Fr4TlBr5 (I4)

The starting structure is a guess, made by putting other elements into another crystal's structure, with its cell estimated from like compounds, by learned potentials and a fit to DFT's volumes.

We optimised the atoms and lattice with plane-wave r2SCAN in VASP, keeping the symmetry. We then ran the hybrid HSE06 (VASP) on the result. For comparison we relaxed it with PBEsol (VASP) and the machine-learned potential PET-MAD-S 1.6.

Computing times, on virtual CPUs of a shared Intel Xeon server
Method | k-points | One run
r2SCAN (VASP) | 4×4×4 | 3 min on 6 CPUs
PBEsol (VASP) | 4×4×4 | 3.8 min on 2 CPUs
LAK (VASP) | 4×4×4 | 6.3 min on 4 CPUs
MS0 (VASP) | 4×4×4 | 7 min on 2 CPUs
HSE06 (VASP) | 2×2×2 | 2.5 min on 16 CPUs
PET-MAD-S 1.6 | n/a | under 1 s on 1 CPU
One run is the wall time to compute the 10-atom cell from scratch, at fixed geometry with those k-points, plus any analysis of its bands, orbitals and charges, which differs between methods. Semilocal runs correct the energies, forces and stresses of HSE06 (VASP) for a coarse k-mesh, and a single run's time leaves them out.

Spin-orbit coupling is left out of the properties listed below, though the crystal holds Tl. The formation energy's elemental references include the Br2 molecule. The HSE06 k-mesh is coarse, which can put its gap about 0.05 eV off.

Tetragonal, I4 (No. 79), with a = 11.512 Å, c = 7.397 Å
Br 2a (0, 0, 0.071), 8c (0.4057, 0.2177, 0.001)
Tl 2a (0, 0, 0.493)
Fr 8c (0.0952, 0.2988, 0.001)

Fr has 6 Br at 3.65 to 3.81 Å; Tl has 5 Br at 3.12 to 3.43 Å.

Band gap (eV): r2SCAN gives 4.33, HSE06 gives 4.81, PBEsol gives 3.80
Formation energy (eV/atom): r2SCAN gives −1.837, PBEsol gives −1.618, PET-MAD-S 1.6 gives −1.789
Volume per atom (Å³): r2SCAN gives 49.01, PBEsol gives 46.49, PET-MAD-S 1.6 gives 47.36
Bulk modulus (GPa): PBEsol gives 12
Long-wavelength refractive index: PBEsol gives 1.75
Shear modulus (GPa): PBEsol gives 5
Debye temperature from elasticity (K): PBEsol gives 91
Highest TO phonon at Γ (cm⁻¹): PBEsol gives 82, PET-MAD-S 1.6 gives 82

In r2SCAN the gap is nearly direct; the valence edge is mainly Br p and Tl s; the conduction edge is mainly Tl p.

At 0 K, PBEsol finds a vibration that is very soft or unstable.